Relaxed crystal structures

Zn4GeSb4 (P-43m), relaxed in r2SCAN+D4:
{"group": "P-43m", "cell": {"a": 6.175}, "sites": [["Ge", "1a", 0, 0, 0], ["Zn", "3c", 0, 0.5, 0.5], ["Zn", "1b", 0.5, 0.5, 0.5], ["Sb", "4e", 0.2489, 0.2489, 0.2489]]}

AgGa4GeSb3 (P-43m), relaxed in r2SCAN+D4:
{"group": "P-43m", "cell": {"a": 6.107}, "sites": [["Ge", "1a", 0, 0, 0], ["Sb", "3c", 0, 0.5, 0.5], ["Ag", "1b", 0.5, 0.5, 0.5], ["Ga", "4e", 0.2317, 0.2317, 0.2317]]}

LiGa4GeSb3 (P-43m), relaxed in r2SCAN+D4:
{"group": "P-43m", "cell": {"a": 6.055}, "sites": [["Ge", "1a", 0, 0, 0], ["Sb", "3c", 0, 0.5, 0.5], ["Li", "1b", 0.5, 0.5, 0.5], ["Ga", "4e", 0.2317, 0.2317, 0.2317]]}

LiGa4GeSb3 (P-42m), relaxed in r2SCAN+D4:
{"group": "P-42m", "cell": {"a": 6.073, "c": 6.028}, "sites": [["Ge", "1a", 0, 0, 0], ["Li", "1c", 0, 0, 0.5], ["Sb", "1d", 0.5, 0.5, 0], ["Sb", "2f", 0.5, 0, 0.5], ["Ga", "4n", 0.2431, 0.2431, 0.2285]]}

LiGa3GeBiSb (R3m), relaxed in r2SCAN+D4:
{"group": "R3m", "cell": {"a": 4.291, "c": 31.957}, "sites": [["Bi", "3a", 0, 0, 0], ["Ga", "3a", 0, 0, 0.3683], ["Ge", "3a", 0, 0, 0.4483], ["Ga", "3a", 0, 0, 0.1363], ["Sb", "3a", 0, 0, 0.2197], ["Ga", "3a", 0, 0, 0.9138], ["Li", "3a", 0, 0, 0.7486]]}

LiGa3GeBiSb (P3m1), relaxed in r2SCAN+D4:
{"group": "P3m1", "cell": {"a": 4.31, "c": 10.617}, "sites": [["Ge", "1a", 0, 0, 0], ["Ga", "1b", "1/3", "2/3", 0.0525], ["Bi", "1b", "1/3", "2/3", 0.3316], ["Ga", "1c", "2/3", "1/3", 0.4356], ["Sb", "1c", "2/3", "1/3", 0.6818], ["Ga", "1a", 0, 0, 0.7677], ["Li", "1c", "2/3", "1/3", 0.1587]]}

AuGeSb (P213), relaxed in r2SCAN+D4:
{"group": "P2_13", "cell": {"a": 6.416}, "sites": [["Au", "4a", 0.9871, 0.9871, 0.9871], ["Sb", "4a", 0.6219, 0.6219, 0.6219], ["Ge", "4a", 0.3822, 0.3822, 0.3822]]}

Zn3Ge2Sb4 (P-43m), relaxed in r2SCAN+D4:
{"group": "P-43m", "cell": {"a": 6.236}, "sites": [["Ge", "1a", 0, 0, 0], ["Zn", "3c", 0, 0.5, 0.5], ["Ge", "1b", 0.5, 0.5, 0.5], ["Sb", "4e", 0.2467, 0.2467, 0.2467]]}

AgAl4GeSb3 (P-43m), relaxed in r2SCAN+D4:
{"group": "P-43m", "cell": {"a": 6.13}, "sites": [["Ge", "1a", 0, 0, 0], ["Sb", "3c", 0, 0.5, 0.5], ["Ag", "1b", 0.5, 0.5, 0.5], ["Al", "4e", 0.2315, 0.2315, 0.2315]]}

Li2HgGaGeSb (P3m1), relaxed in r2SCAN+D4:
{"group": "P3m1", "cell": {"a": 4.417, "c": 7.277}, "sites": [["Ge", "1b", "1/3", "2/3", 0], ["Hg", "1c", "2/3", "1/3", 0.0891], ["Sb", "1c", "2/3", "1/3", 0.507], ["Ga", "1b", "1/3", "2/3", 0.6516], ["Li", "1a", 0, 0, 0.2545], ["Li", "1a", 0, 0, 0.8577]]}
